Relaxed structures from a DFT study of F on O's site next to interstitial N in HfO2 (P21/c)

They can include metastable forms and reference structures, such as a clean host or a free molecule. Learned potentials proposed many of the starting structures, and made any amorphous part.

A periodic cell (FHf48NO95, charge +3, net moment 1 μB), relaxed in HSE06:
145
Lattice="-4.2463 10.3485 -5.2284 4.2463 10.3485 5.2284 11.134 -5.1742 -5.2284" pbc="T T T"
Hf 7.678 7.726 -8.942
O 6.296 6.428 -7.944
O 6.577 3.823 -7.704
O 6.702 9.079 -7.731
O 8.539 1.724 -7.118
O 3.409 6.865 -7.051
F 8.482 7.038 -6.887
Hf 0.001 7.975 -6.781
Hf 5.036 2.772 -6.736
Hf 5.106 7.946 -6.737
Hf 2.286 10.567 -6.372
Hf 7.33 0.208 -6.328
Hf 7.306 5.268 -6.307
Hf 2.207 5.383 -6.318
Hf 7.334 10.57 -6.298
O 9.075 9.464 -6.057
O 9.05 -0.865 -6.027
O 9.037 4.225 -5.973
O 3.905 4.272 -5.999
O 3.959 9.47 -6.037
O -1.179 9.481 -5.921
O 5.761 6.47 -5.352
O 10.885 6.525 -5.37
O 0.666 11.662 -5.359
O 11.034 -3.818 -5.325
O 5.765 1.336 -5.349
O 10.893 1.345 -5.326
O 0.648 6.512 -5.34
O 5.763 11.68 -5.335
O 10.872 11.67 -5.336
O 6.248 3.853 -5.119
O 1.213 8.993 -5.146
O 6.25 8.999 -5.12
O 8.086 0.919 -4.467
O 8.092 6.049 -4.483
O 2.958 6.03 -4.424
O 2.945 11.212 -4.437
O 8.075 11.212 -4.437
Hf -0.152 10.167 -4.225
Hf 9.745 -0.177 -4.136
Hf 4.668 4.955 -4.128
Hf 9.797 4.965 -4.128
Hf 4.681 10.126 -4.131
Hf 9.761 10.093 -4.149
O -2.2 11.055 -4.067
Hf 9.771 15.295 -4.127
Hf 6.899 2.395 -3.699
Hf 12.031 2.376 -3.683
Hf 1.809 7.506 -3.698
Hf 6.897 7.52 -3.713
Hf 12.03 7.552 -3.692
Hf 11.876 12.644 -3.712
Hf 6.87 12.714 -3.707
Hf 1.837 12.754 -3.702
O 8.634 -1.708 -3.403
O 3.475 3.453 -3.382
O 8.611 3.493 -3.386
O 3.483 8.636 -3.408
O 8.607 8.615 -3.418
O -1.876 9.022 -3.354
O -1.629 13.718 -3.424
O 3.501 13.837 -3.392
O 8.576 13.813 -3.422
N -2.503 10.187 -3.091
O 10.457 1.246 -2.718
O 5.341 1.268 -2.731
O 5.32 6.429 -2.727
O 10.47 6.428 -2.729
O 0.172 6.461 -2.722
O 0.23 11.619 -2.743
O 5.296 11.603 -2.722
O 10.419 11.556 -2.736
O 5.331 16.798 -2.729
O 0.599 9.07 -2.554
O 5.818 -1.249 -2.518
O 0.675 3.929 -2.488
O 5.803 3.919 -2.505
O 10.946 3.916 -2.5
O 5.804 9.085 -2.503
O 10.928 9.078 -2.509
O 0.689 14.299 -2.504
O 5.804 14.27 -2.494
O 7.678 1.705 -1.843
O 12.764 1.717 -1.804
O 2.51 6.882 -1.811
O 7.657 6.853 -1.84
O 12.797 6.878 -1.829
O 7.611 12.028 -1.837
O 2.509 12.085 -1.803
O 2.533 17.252 -1.836
O 2.503 1.682 -1.715
Hf -0.9 2.812 -1.54
Hf 4.231 2.806 -1.535
Hf 9.375 2.819 -1.521
Hf 4.244 7.971 -1.529
Hf 9.353 7.971 -1.527
Hf -0.769 13.218 -1.507
Hf 4.24 13.156 -1.506
Hf -0.871 7.928 -1.447
Hf 1.301 0.145 -1.149
Hf 1.346 5.392 -1.087
Hf 6.468 5.384 -1.088
Hf 11.595 5.394 -1.091
Hf 6.443 10.548 -1.081
Hf 1.343 10.57 -1.084
Hf 1.362 15.784 -1.086
O 3.037 4.292 -0.788
O 8.165 4.278 -0.773
O 13.332 4.32 -0.794
O 3.034 9.468 -0.812
O 8.163 9.456 -0.787
O 3.043 14.668 -0.781
O 4.879 6.485 -0.11
O 10.033 6.511 -0.112
O 4.881 11.676 -0.103
O 5.355 3.827 0.111
O 0.203 3.887 0.116
O 10.499 3.855 0.11
O 0.244 9.022 0.106
O 5.347 9.007 0.11
O 10.503 9.032 0.104
O 0.265 14.21 0.104
O 5.354 14.189 0.133
O 0.246 19.364 0.128
O 2.06 6.022 0.819
O 7.218 6.071 0.784
O 12.367 6.083 0.785
O 2.065 11.227 0.783
O 7.199 11.239 0.808
O 2.114 16.525 0.775
Hf 3.794 4.966 1.076
Hf 8.933 4.974 1.083
Hf 3.779 10.137 1.067
Hf 8.919 10.146 1.078
Hf 3.79 15.325 1.088
Hf 6.028 7.543 1.511
Hf 11.151 7.558 1.519
Hf 6.01 12.719 1.54
O 2.612 8.632 1.816
O 7.717 8.68 1.847
O 2.599 13.842 1.825
O 4.454 6.443 2.502
O 4.447 11.594 2.501
O 4.924 9.096 2.724
Hf 3.332 7.968 3.691

A periodic cell (FHf48NO95, charge +2), relaxed in HSE06:
145
Lattice="-4.2463 10.3485 -5.2284 4.2463 10.3485 5.2284 11.134 -5.1742 -5.2284" pbc="T T T"
Hf 7.692 7.679 -8.963
O 6.308 6.418 -7.958
O 6.609 3.844 -7.725
O 6.709 9.067 -7.739
O 8.535 1.686 -7.114
O 3.419 6.858 -7.054
F 8.471 7.062 -6.887
Hf -0.007 7.998 -6.751
Hf 5.057 2.782 -6.739
Hf 5.114 7.946 -6.738
Hf 7.329 0.208 -6.321
Hf 7.359 5.256 -6.341
Hf 2.208 5.39 -6.313
Hf 2.249 10.558 -6.33
Hf 7.339 10.563 -6.306
O 9.08 9.469 -6.056
O 9.045 -0.877 -6.018
O 3.906 4.274 -6.001
O -1.188 9.496 -5.959
O 3.943 9.452 -6.021
O 9.01 4.145 -5.918
O 5.781 6.464 -5.366
O 10.88 6.514 -5.373
O 10.969 -3.814 -5.346
O 5.764 1.335 -5.34
O 10.894 1.336 -5.335
O 0.647 6.514 -5.341
O 0.653 11.676 -5.336
O 5.769 11.672 -5.336
O 10.87 11.661 -5.343
O 6.253 3.849 -5.129
O 1.159 9.014 -5.105
O 6.254 8.997 -5.123
O 8.089 0.913 -4.457
O 8.112 6.049 -4.497
O 2.962 6.052 -4.426
O 2.97 11.23 -4.436
O 8.076 11.211 -4.437
O -2.295 11.021 -4.184
Hf 9.756 -0.191 -4.137
Hf 9.8 4.944 -4.12
Hf 4.67 4.958 -4.14
Hf 4.687 10.124 -4.133
Hf 9.766 10.098 -4.149
Hf -0.292 10.215 -4.138
Hf 9.779 15.3 -4.139
Hf 6.895 2.386 -3.69
Hf 12.027 2.374 -3.687
Hf 1.789 7.537 -3.704
Hf 6.906 7.509 -3.725
Hf 12.026 7.546 -3.693
Hf 6.88 12.716 -3.703
Hf 11.884 12.653 -3.714
Hf 1.842 12.753 -3.707
O 8.631 -1.711 -3.398
O 3.478 3.457 -3.384
O 8.595 3.494 -3.357
O 3.479 8.648 -3.401
O 8.609 8.616 -3.42
O -1.889 8.868 -3.394
O -1.623 13.715 -3.425
O 3.507 13.849 -3.38
O 8.588 13.814 -3.418
N -2.114 10.213 -2.959
O 10.454 1.241 -2.721
O 5.33 1.263 -2.719
O 5.325 6.431 -2.736
O 10.465 6.423 -2.729
O 0.178 6.463 -2.731
O 5.311 11.604 -2.722
O 10.408 11.562 -2.728
O 0.281 11.682 -2.732
O 5.334 16.796 -2.723
O 5.816 -1.253 -2.498
O 0.67 3.935 -2.491
O 5.801 3.918 -2.505
O 10.936 3.907 -2.493
O 0.6 9.097 -2.514
O 5.809 9.085 -2.504
O 10.925 9.078 -2.505
O 0.692 14.315 -2.501
O 5.815 14.272 -2.49
O 7.662 1.69 -1.83
O 12.761 1.713 -1.807
O 7.661 6.846 -1.848
O 2.507 6.892 -1.81
O 12.785 6.879 -1.829
O 7.623 12.036 -1.828
O 2.538 12.077 -1.801
O 2.531 17.256 -1.83
O 2.487 1.705 -1.715
Hf -0.903 2.81 -1.544
Hf 4.23 2.801 -1.524
Hf 9.36 2.808 -1.51
Hf -0.879 7.924 -1.471
Hf 4.242 7.975 -1.531
Hf 9.352 7.97 -1.527
Hf -0.762 13.217 -1.511
Hf 4.248 13.159 -1.504
Hf 1.304 0.147 -1.118
Hf 1.348 5.396 -1.091
Hf 6.465 5.384 -1.088
Hf 11.588 5.392 -1.089
Hf 1.346 10.574 -1.086
Hf 6.448 10.551 -1.081
Hf 1.364 15.787 -1.087
O 3.043 4.3 -0.788
O 8.159 4.273 -0.762
O 13.309 4.313 -0.8
O 3.041 9.47 -0.804
O 8.165 9.455 -0.787
O 3.047 14.667 -0.782
O 4.881 6.489 -0.115
O 10.026 6.511 -0.112
O 4.889 11.677 -0.102
O 5.36 3.839 0.114
O 0.214 3.874 0.112
O 10.493 3.851 0.117
O 0.243 9.019 0.116
O 5.353 9.01 0.112
O 10.497 9.027 0.115
O 0.264 14.202 0.105
O 5.358 14.192 0.136
O 0.207 19.349 0.106
O 2.06 6.023 0.819
O 7.218 6.075 0.783
O 12.355 6.077 0.787
O 2.066 11.227 0.789
O 7.201 11.235 0.813
O 2.107 16.505 0.775
Hf 3.793 4.966 1.08
Hf 8.934 4.977 1.092
Hf 3.784 10.139 1.074
Hf 8.919 10.142 1.088
Hf 3.788 15.324 1.087
Hf 6.03 7.548 1.515
Hf 11.148 7.554 1.527
Hf 6.013 12.72 1.546
O 2.607 8.635 1.815
O 7.725 8.671 1.843
O 2.594 13.84 1.82
O 4.452 6.45 2.497
O 4.444 11.599 2.498
O 4.922 9.099 2.726
Hf 3.332 7.97 3.69

A periodic cell (FHf48NO95), relaxed in HSE06:
145
Lattice="-4.2463 10.3485 -5.2284 4.2463 10.3485 5.2284 11.134 -5.1742 -5.2284" pbc="T T T"
Hf 7.782 7.548 -8.934
O 6.214 6.443 -7.95
O 6.682 3.916 -7.715
O 6.685 9.109 -7.735
O 8.529 1.705 -7.038
O 3.403 6.883 -7.046
O 8.522 6.89 -7.048
Hf -0.021 7.974 -6.762
Hf 5.118 7.983 -6.755
Hf 5.106 2.794 -6.743
Hf 7.338 0.208 -6.307
Hf 2.217 5.387 -6.32
Hf 7.338 5.394 -6.31
Hf 2.214 10.558 -6.319
Hf 7.354 10.583 -6.333
O 9.056 -0.886 -6.028
O 3.922 4.281 -6.016
O 9.049 4.301 -6.026
O -1.226 9.457 -6.03
O 3.936 9.483 -6.042
O 9.057 9.487 -6.023
O 10.907 1.344 -5.351
O 5.782 11.676 -5.361
O 10.889 -3.856 -5.348
O 5.776 1.327 -5.333
O 0.638 6.501 -5.349
O 5.764 6.51 -5.343
O 10.855 6.534 -5.331
O 0.64 11.672 -5.344
O 10.9 11.681 -5.317
O 6.241 3.844 -5.106
O 1.102 9.018 -5.128
O 6.26 9.025 -5.131
O 2.956 6.037 -4.461
O -2.175 11.233 -4.451
O 8.109 11.257 -4.459
O 8.093 0.878 -4.432
O 8.077 6.054 -4.431
O 2.955 11.218 -4.428
Hf 9.796 -0.227 -4.15
Hf -0.464 10.132 -4.158
Hf 4.673 4.957 -4.141
Hf 9.782 4.966 -4.128
Hf 4.672 10.114 -4.144
Hf 9.798 10.126 -4.127
Hf 9.793 15.306 -4.106
Hf 6.896 2.369 -3.697
Hf 11.995 2.365 -3.745
Hf 1.781 7.534 -3.723
Hf 12.023 7.543 -3.695
Hf 6.895 7.554 -3.704
Hf 1.775 12.719 -3.71
Hf 6.902 12.717 -3.695
Hf 12.035 12.713 -3.676
O 3.52 8.58 -3.487
O 8.618 -1.708 -3.413
O 3.488 3.476 -3.394
O 8.603 3.468 -3.408
O -1.652 8.649 -3.407
O 8.62 8.638 -3.413
O -1.648 13.825 -3.406
O 3.485 13.813 -3.411
O 8.601 13.825 -3.37
O 10.48 1.276 -2.768
O 5.327 1.251 -2.725
O 0.186 6.435 -2.733
O 5.352 6.409 -2.734
O 10.46 6.427 -2.721
O 0.179 11.622 -2.74
O 5.324 11.6 -2.733
O 10.457 11.596 -2.718
O 5.328 16.78 -2.728
O 5.802 -1.26 -2.5
O 0.68 3.921 -2.502
O 5.807 3.905 -2.491
O 10.906 3.913 -2.49
O 0.661 9.1 -2.511
O 5.826 9.083 -2.525
O 10.936 9.085 -2.493
O 0.674 14.281 -2.502
O 5.798 14.261 -2.498
O 12.805 1.722 -1.878
O 2.543 6.795 -1.91
O 2.524 1.696 -1.819
O 7.648 1.703 -1.82
O 7.655 6.879 -1.819
O 12.786 6.854 -1.82
O 7.651 12.04 -1.828
O 2.499 12.07 -1.821
O 2.5 17.235 -1.82
Hf -0.891 2.792 -1.534
Hf 4.235 2.8 -1.52
Hf 9.355 2.805 -1.523
Hf 4.237 7.923 -1.539
Hf -0.897 7.986 -1.535
Hf 9.365 7.967 -1.524
Hf -0.909 13.171 -1.528
Hf 4.231 13.151 -1.535
Hf 1.317 0.216 -1.103
Hf 1.341 5.385 -1.1
Hf 6.474 5.382 -1.087
Hf 11.596 5.373 -1.069
Hf 6.46 10.534 -1.099
Hf 1.259 10.612 -1.117
Hf 1.34 15.733 -1.086
N 3.105 9.581 -0.94
O 3.041 4.281 -0.778
O 8.18 4.288 -0.787
O 8.199 9.477 -0.807
O 3.046 14.646 -0.801
O 13.272 4.235 -0.679
O 4.926 6.468 -0.105
O 10.026 6.497 -0.113
O 4.896 11.688 -0.108
O 2.955 8.482 0.033
O 0.234 3.837 0.109
O 5.365 3.833 0.117
O 10.489 3.84 0.126
O 0.214 9.04 0.118
O 5.482 9.039 0.112
O 10.497 9.013 0.119
O 0.237 14.204 0.119
O 5.359 14.189 0.111
O 0.246 19.362 0.133
O 2.073 6.061 0.803
O 7.221 6.06 0.801
O 12.336 6.062 0.808
O 2.055 11.23 0.78
O 7.22 11.244 0.785
O 2.078 16.399 0.799
Hf 3.819 10.186 0.984
Hf 3.796 4.965 1.089
Hf 8.922 4.96 1.092
Hf 8.914 10.133 1.085
Hf 3.795 15.306 1.089
Hf 11.147 7.548 1.532
Hf 6.007 7.551 1.513
Hf 6.034 12.724 1.528
O 7.724 8.648 1.826
O 2.608 13.809 1.818
F 2.331 8.994 2.178
O 4.407 6.455 2.506
O 4.466 11.609 2.493
O 4.81 9.062 2.702
Hf 3.375 7.958 3.808

A periodic cell (FHf48NO95, charge +3, net moment 1 μB), relaxed in DD-r2SCAN (22% exact exchange):
145
Lattice="-4.2408 10.328 -5.2028 4.2408 10.328 5.2028 11.0645 -5.164 -5.2028" pbc="T T T"
Hf 7.62 7.705 -8.902
O 6.242 6.411 -7.899
O 6.528 3.817 -7.667
O 6.656 9.06 -7.696
O 8.466 1.733 -7.067
O 3.358 6.87 -6.996
F 8.419 7.021 -6.852
Hf 4.995 2.761 -6.701
Hf 5.064 7.926 -6.703
Hf -0.017 7.952 -6.747
Hf 7.276 0.202 -6.295
Hf 7.251 5.256 -6.273
Hf 2.176 5.366 -6.286
Hf 2.256 10.541 -6.341
Hf 7.278 10.543 -6.267
O 9.003 -0.847 -6.013
O 8.987 4.233 -5.953
O 3.884 4.283 -5.987
O 3.94 9.471 -6.027
O 9.021 9.452 -6.04
O -1.181 9.469 -5.905
O 10.951 -3.816 -5.292
O 5.716 1.334 -5.316
O 10.818 1.341 -5.294
O 0.624 6.499 -5.309
O 5.713 6.457 -5.32
O 10.81 6.511 -5.337
O 0.645 11.642 -5.329
O 10.797 11.646 -5.304
O 5.713 11.656 -5.303
O 6.207 3.841 -5.094
O 1.197 8.971 -5.125
O 6.211 8.977 -5.099
O 8.019 0.892 -4.422
O 2.913 5.993 -4.381
O 8.03 6.024 -4.446
O 2.9 11.163 -4.394
O 8.009 11.167 -4.397
Hf -0.162 10.145 -4.204
Hf 9.691 -0.179 -4.114
Hf 4.633 4.945 -4.105
Hf 9.741 4.956 -4.105
Hf 4.647 10.107 -4.109
Hf 9.703 10.073 -4.127
O -2.201 11.028 -4.063
Hf 9.713 15.266 -4.106
Hf 6.853 2.39 -3.679
Hf 11.96 2.371 -3.665
Hf 1.788 7.492 -3.68
Hf 6.85 7.509 -3.691
Hf 11.959 7.538 -3.674
Hf 11.806 12.62 -3.69
Hf 1.814 12.729 -3.684
Hf 6.825 12.689 -3.688
O 8.599 -1.731 -3.405
O 3.463 3.424 -3.382
O 8.573 3.464 -3.385
O 3.473 8.593 -3.411
O 8.569 8.578 -3.414
O -1.62 13.673 -3.421
O 3.49 13.783 -3.395
O 8.541 13.761 -3.424
O -1.873 8.996 -3.343
N -2.497 10.164 -3.081
O 10.392 1.239 -2.698
O 5.301 1.26 -2.713
O 0.156 6.445 -2.706
O 5.28 6.411 -2.708
O 10.405 6.412 -2.709
O 10.354 11.531 -2.715
O 0.212 11.589 -2.724
O 5.256 11.574 -2.703
O 5.293 16.759 -2.711
O 5.789 -1.247 -2.51
O 0.672 3.921 -2.481
O 5.773 3.911 -2.495
O 10.893 3.908 -2.492
O 0.597 9.05 -2.544
O 5.775 9.066 -2.494
O 10.874 9.061 -2.5
O 5.775 14.241 -2.486
O 0.684 14.267 -2.496
O 7.618 1.723 -1.811
O 12.683 1.729 -1.777
O 2.477 6.889 -1.783
O 7.599 6.858 -1.811
O 12.714 6.882 -1.8
O 7.553 12.024 -1.808
O 2.475 12.08 -1.775
O 2.502 17.233 -1.811
O 2.474 1.694 -1.689
Hf -0.898 2.8 -1.531
Hf 4.208 2.795 -1.525
Hf 9.327 2.808 -1.511
Hf 4.22 7.949 -1.519
Hf 9.305 7.95 -1.517
Hf 4.216 13.123 -1.498
Hf -0.768 13.183 -1.5
Hf -0.871 7.911 -1.439
Hf 1.292 0.142 -1.141
Hf 1.334 5.377 -1.082
Hf 6.431 5.368 -1.081
Hf 11.534 5.377 -1.084
Hf 1.332 10.543 -1.078
Hf 6.407 10.521 -1.075
Hf 1.35 15.747 -1.082
O 3.034 4.302 -0.801
O 8.139 4.289 -0.787
O 13.28 4.329 -0.808
O 3.033 9.468 -0.825
O 8.135 9.455 -0.8
O 3.04 14.654 -0.794
O 4.848 6.473 -0.104
O 9.978 6.497 -0.106
O 4.85 11.654 -0.097
O 5.336 3.817 0.108
O 10.456 3.843 0.106
O 0.211 3.872 0.109
O 0.25 9 0.102
O 5.327 8.986 0.107
O 10.458 9.009 0.1
O 0.27 14.179 0.1
O 5.335 14.156 0.127
O 0.253 19.322 0.128
O 2.038 5.987 0.833
O 7.17 6.035 0.801
O 12.293 6.046 0.802
O 2.043 11.182 0.798
O 7.152 11.194 0.823
O 2.098 16.478 0.785
Hf 3.779 4.957 1.073
Hf 8.895 4.965 1.079
Hf 3.766 10.118 1.065
Hf 8.88 10.127 1.074
Hf 3.777 15.295 1.083
Hf 6 7.528 1.504
Hf 11.1 7.544 1.512
Hf 5.983 12.695 1.532
O 2.619 8.592 1.791
O 7.699 8.64 1.82
O 2.605 13.794 1.8
O 4.433 6.424 2.496
O 4.426 11.568 2.496
O 4.914 9.076 2.707
Hf 3.329 7.946 3.675

A periodic cell (FHf48NO95, charge +2), relaxed in DD-r2SCAN (22% exact exchange):
145
Lattice="-4.2408 10.328 -5.2028 4.2408 10.328 5.2028 11.0645 -5.164 -5.2028" pbc="T T T"
Hf 7.633 7.658 -8.926
O 6.252 6.402 -7.916
O 6.557 3.836 -7.69
O 6.662 9.048 -7.707
O 8.463 1.692 -7.067
O 3.369 6.862 -7.003
F 8.407 7.046 -6.853
Hf 5.014 2.77 -6.707
Hf 5.073 7.925 -6.708
Hf -0.025 7.974 -6.721
Hf 7.274 0.201 -6.292
Hf 7.304 5.243 -6.312
Hf 2.177 5.373 -6.285
Hf 2.22 10.531 -6.303
Hf 7.283 10.535 -6.278
O 8.997 -0.861 -6.006
O 3.884 4.282 -5.991
O 3.922 9.45 -6.012
O 9.026 9.457 -6.042
O 8.957 4.144 -5.896
O -1.19 9.485 -5.945
O 10.889 -3.812 -5.317
O 5.716 1.331 -5.311
O 10.82 1.331 -5.306
O 5.733 6.45 -5.337
O 0.623 6.501 -5.312
O 10.803 6.498 -5.345
O 5.72 11.647 -5.307
O 10.795 11.636 -5.314
O 0.632 11.653 -5.311
O 6.213 3.836 -5.107
O 1.143 8.992 -5.088
O 6.215 8.973 -5.105
O 8.051 6.024 -4.464
O 8.025 0.889 -4.419
O 2.919 6.017 -4.388
O 2.927 11.182 -4.397
O 8.011 11.166 -4.401
O -2.298 10.995 -4.172
Hf 9.701 -0.192 -4.118
Hf 4.637 4.948 -4.12
Hf 9.743 4.934 -4.1
Hf 4.653 10.104 -4.114
Hf 9.708 10.078 -4.13
Hf -0.301 10.193 -4.123
Hf 9.722 15.27 -4.12
Hf 6.85 2.381 -3.674
Hf 11.957 2.368 -3.672
Hf 1.768 7.522 -3.688
Hf 6.86 7.496 -3.707
Hf 11.956 7.531 -3.678
Hf 11.813 12.629 -3.696
Hf 1.821 12.727 -3.692
Hf 6.835 12.69 -3.687
O 8.595 -1.731 -3.402
O 3.465 3.428 -3.387
O 8.555 3.468 -3.354
O 3.468 8.607 -3.404
O 8.571 8.579 -3.419
O -1.885 8.842 -3.383
O -1.613 13.67 -3.424
O 3.496 13.795 -3.385
O 8.551 13.762 -3.422
N -2.116 10.189 -2.946
O 10.389 1.234 -2.704
O 5.291 1.255 -2.705
O 0.163 6.445 -2.717
O 5.285 6.413 -2.72
O 10.4 6.406 -2.712
O 10.344 11.535 -2.711
O 5.271 11.575 -2.705
O 0.267 11.651 -2.719
O 5.295 16.758 -2.707
O 5.787 -1.251 -2.493
O 0.667 3.926 -2.487
O 5.771 3.909 -2.497
O 10.883 3.898 -2.488
O 0.595 9.076 -2.509
O 5.78 9.065 -2.499
O 10.872 9.06 -2.5
O 5.787 14.242 -2.485
O 0.688 14.282 -2.497
O 7.605 1.705 -1.803
O 12.681 1.724 -1.784
O 7.606 6.848 -1.824
O 2.474 6.897 -1.785
O 12.703 6.882 -1.805
O 7.566 12.028 -1.804
O 2.505 12.071 -1.775
O 2.5 17.236 -1.809
O 2.458 1.715 -1.694
Hf -0.902 2.798 -1.538
Hf 4.207 2.79 -1.518
Hf 9.312 2.797 -1.503
Hf -0.879 7.904 -1.465
Hf 9.304 7.948 -1.52
Hf 4.218 7.952 -1.525
Hf 4.225 13.126 -1.499
Hf -0.762 13.182 -1.508
Hf 1.293 0.143 -1.115
Hf 1.336 5.379 -1.089
Hf 6.429 5.367 -1.084
Hf 11.528 5.375 -1.086
Hf 1.336 10.546 -1.084
Hf 6.413 10.524 -1.078
Hf 1.352 15.749 -1.085
O 3.039 4.308 -0.803
O 8.132 4.281 -0.776
O 13.258 4.321 -0.816
O 3.039 9.469 -0.821
O 8.136 9.452 -0.801
O 3.045 14.653 -0.798
O 4.85 6.476 -0.111
O 9.971 6.496 -0.108
O 4.859 11.653 -0.099
O 5.34 3.827 0.107
O 10.449 3.838 0.11
O 0.221 3.86 0.102
O 0.25 8.996 0.108
O 5.334 8.988 0.104
O 10.452 9.003 0.108
O 0.27 14.169 0.097
O 5.339 14.159 0.128
O 0.215 19.306 0.102
O 2.039 5.988 0.83
O 7.171 6.04 0.796
O 12.283 6.04 0.8
O 2.044 11.182 0.801
O 7.155 11.19 0.823
O 2.09 16.457 0.781
Hf 3.779 4.956 1.074
Hf 8.896 4.967 1.085
Hf 3.771 10.118 1.068
Hf 8.88 10.122 1.081
Hf 3.775 15.294 1.079
Hf 6.003 7.533 1.505
Hf 11.098 7.539 1.517
Hf 5.987 12.695 1.535
O 2.614 8.594 1.787
O 7.706 8.632 1.815
O 2.599 13.792 1.792
O 4.431 6.43 2.488
O 4.424 11.571 2.489
O 4.912 9.078 2.705
Hf 3.328 7.948 3.671

A periodic cell (FHf48NO95), relaxed in DD-r2SCAN (22% exact exchange):
145
Lattice="-4.2408 10.328 -5.2028 4.2408 10.328 5.2028 11.0645 -5.164 -5.2028" pbc="T T T"
Hf 7.716 7.538 -8.891
O 6.155 6.43 -7.907
O 6.634 3.912 -7.682
O 6.637 9.095 -7.702
O 8.453 1.723 -6.986
O 3.351 6.893 -6.993
O 8.447 6.897 -6.997
Hf 5.064 2.786 -6.71
Hf -0.039 7.957 -6.729
Hf 5.075 7.966 -6.721
Hf 7.282 0.205 -6.277
Hf 2.187 5.374 -6.291
Hf 7.283 5.382 -6.28
Hf 2.183 10.536 -6.289
Hf 7.299 10.559 -6.302
O 9.009 -0.863 -6.016
O 3.902 4.296 -6.008
O 9.001 4.315 -6.015
O -1.223 9.46 -6.019
O 3.915 9.487 -6.032
O 9.01 9.487 -6.009
O 10.814 -3.845 -5.316
O 5.726 1.327 -5.302
O 10.834 1.344 -5.32
O 0.613 6.491 -5.319
O 5.715 6.501 -5.313
O 10.781 6.524 -5.3
O 0.615 11.653 -5.313
O 5.731 11.655 -5.329
O 10.826 11.659 -5.285
O 6.203 3.836 -5.087
O 1.088 9 -5.109
O 6.221 9.006 -5.111
O 8.027 0.858 -4.393
O 2.914 6.005 -4.426
O 8.01 6.023 -4.393
O -2.19 11.194 -4.412
O 2.913 11.175 -4.388
O 8.043 11.215 -4.419
Hf 9.74 -0.221 -4.13
Hf 4.64 4.952 -4.122
Hf 9.724 4.961 -4.107
Hf -0.472 10.116 -4.138
Hf 4.639 10.099 -4.124
Hf 9.741 10.109 -4.106
Hf 9.735 15.28 -4.084
Hf 6.851 2.369 -3.68
Hf 11.928 2.369 -3.727
Hf 1.761 7.522 -3.708
Hf 6.85 7.543 -3.688
Hf 11.953 7.531 -3.679
Hf 1.755 12.698 -3.692
Hf 6.856 12.695 -3.677
Hf 11.964 12.692 -3.659
O 3.509 8.543 -3.492
O 8.581 -1.724 -3.415
O 8.566 3.442 -3.41
O 3.475 3.45 -3.397
O -1.638 8.612 -3.409
O 8.582 8.602 -3.414
O -1.638 13.785 -3.406
O 3.474 13.765 -3.414
O 8.566 13.776 -3.371
O 5.287 1.248 -2.707
O 10.416 1.275 -2.75
O 0.171 6.42 -2.716
O 5.314 6.394 -2.717
O 10.395 6.414 -2.703
O 0.164 11.596 -2.722
O 5.284 11.575 -2.715
O 10.392 11.572 -2.699
O 5.288 16.745 -2.71
O 5.773 -1.254 -2.493
O 0.676 3.915 -2.496
O 5.778 3.9 -2.485
O 10.853 3.909 -2.482
O 0.66 9.082 -2.503
O 5.796 9.068 -2.518
O 10.883 9.069 -2.486
O 5.769 14.235 -2.491
O 0.671 14.256 -2.496
O 12.727 1.732 -1.854
O 2.518 6.794 -1.895
O 2.491 1.714 -1.794
O 7.59 1.722 -1.792
O 7.598 6.886 -1.793
O 12.707 6.858 -1.795
O 7.593 12.039 -1.799
O 2.468 12.066 -1.795
O 2.468 17.223 -1.793
Hf -0.888 2.784 -1.526
Hf 4.211 2.792 -1.514
Hf 9.308 2.797 -1.516
Hf 4.215 7.905 -1.536
Hf 9.316 7.949 -1.516
Hf -0.896 7.968 -1.527
Hf -0.907 13.143 -1.521
Hf 4.207 13.122 -1.527
Hf 1.305 0.213 -1.098
Hf 1.33 5.374 -1.098
Hf 6.438 5.368 -1.083
Hf 11.535 5.36 -1.064
Hf 6.424 10.512 -1.094
Hf 1.247 10.585 -1.111
Hf 1.329 15.7 -1.081
N 3.103 9.581 -0.953
O 3.036 4.291 -0.79
O 8.154 4.301 -0.803
O 8.17 9.48 -0.822
O 3.043 14.638 -0.816
O 13.218 4.247 -0.688
O 4.896 6.459 -0.103
O 9.971 6.487 -0.107
O 4.867 11.67 -0.102
O 2.932 8.478 0.021
O 0.242 3.83 0.103
O 5.346 3.825 0.11
O 10.445 3.83 0.12
O 0.215 9.022 0.114
O 5.458 9.017 0.106
O 10.452 8.995 0.113
O 0.244 14.174 0.113
O 5.34 14.16 0.105
O 0.254 19.323 0.127
O 2.063 6.047 0.807
O 7.173 6.027 0.816
O 12.263 6.031 0.824
O 2.034 11.187 0.792
O 7.173 11.202 0.799
O 2.057 16.348 0.812
Hf 3.801 10.166 0.982
Hf 3.783 4.96 1.082
Hf 8.884 4.954 1.087
Hf 8.876 10.117 1.08
Hf 3.782 15.28 1.083
Hf 5.982 7.539 1.505
Hf 11.096 7.538 1.524
Hf 6.006 12.703 1.519
O 7.707 8.61 1.798
O 2.615 13.762 1.79
F 2.336 8.963 2.165
O 4.386 6.444 2.496
O 4.443 11.584 2.485
O 4.801 9.046 2.683
Hf 3.371 7.942 3.79
